Relaxed surfaces of LiTe2In2Sb2Ga (P-4m2)

Miller indices refer to the conventional cell with roughly a = 4.5 Å, c = 12.8 Å. A slab's termination, or an adsorbate's site, needn't be the most stable one. Unless it was free, the lattice is the bulk crystal's, which may come from another functional.

A (114) slab (5 Ga, 10 In, 5 Li, 10 Sb and 10 Te atoms), relaxed in r2SCAN+rVV10:
40
Lattice="6.3156 0 0 0 18.0071 0 0 0 23.5274" pbc="T T F"
Te 1.729 9.096 6.904
Sb 1.674 4.523 6.956
Sb 1.259 0.401 7.142
Te 1.406 13.781 7.055
Li 2.899 11.454 7.429
In 2.965 6.871 7.76
In 2.665 16.13 7.808
Ga 2.816 2.39 7.923
Li 0.313 9.226 9.222
Te 4.812 11.335 9.336
In 0.229 4.618 9.4
Ga 0.075 0.169 9.54
In 6.315 13.676 9.49
Sb 4.859 2.341 9.569
Te 5.042 6.994 9.592
Sb 4.773 16.032 9.628
Sb 1.627 0.106 11.738
Te 1.665 9.122 11.673
In 3.241 11.425 11.663
Li 3.371 6.932 11.764
Sb 1.627 13.757 11.789
Ga 3.173 15.935 11.764
In 3.241 2.438 11.865
Te 1.665 4.741 11.855
Te 5.042 6.869 13.936
Sb 4.773 15.838 13.899
In 6.315 0.187 14.038
Sb 4.859 11.522 13.958
Ga 0.075 13.694 13.987
In 0.229 9.246 14.127
Te 4.812 2.528 14.191
Li 0.313 4.637 14.305
Ga 2.816 11.473 15.605
In 2.665 15.74 15.719
In 2.965 6.993 15.767
Li 2.899 2.409 16.098
Sb 1.259 13.462 16.386
Te 1.406 0.083 16.472
Te 1.729 4.767 16.623
Sb 1.674 9.34 16.572

A (100) slab (3 Ga, 6 In, 3 Li, 6 Sb and 6 Te atoms), relaxed in r2SCAN+rVV10 with the first 8 atoms held:
24
Lattice="4.4658 0 0 0 12.8337 0 0 0 25.5046" pbc="T T F"
In 2.233 3.257 11.636
Sb 0 4.944 11.636
In 2.233 9.577 11.636
Te 0 11.279 11.636
Li 0 0 13.869
Te 2.233 1.555 13.869
Ga 0 6.417 13.869
Sb 2.233 7.889 13.869
Te 0 11.316 6.787
Sb 0 5.128 6.943
In 2.233 9.875 7.604
In 2.233 3.688 7.755
Ga 0 6.296 9.34
Li 0 12.761 9.295
Te 2.233 1.482 9.399
Sb 2.233 7.81 9.423
Sb 0 4.873 15.98
Te 0 11.206 16.123
In 2.233 3.182 16.22
In 2.233 9.489 16.262
Ga 0 6.806 17.769
Li 0 0.408 18.028
Te 2.233 1.792 18.515
Sb 2.233 7.964 18.653
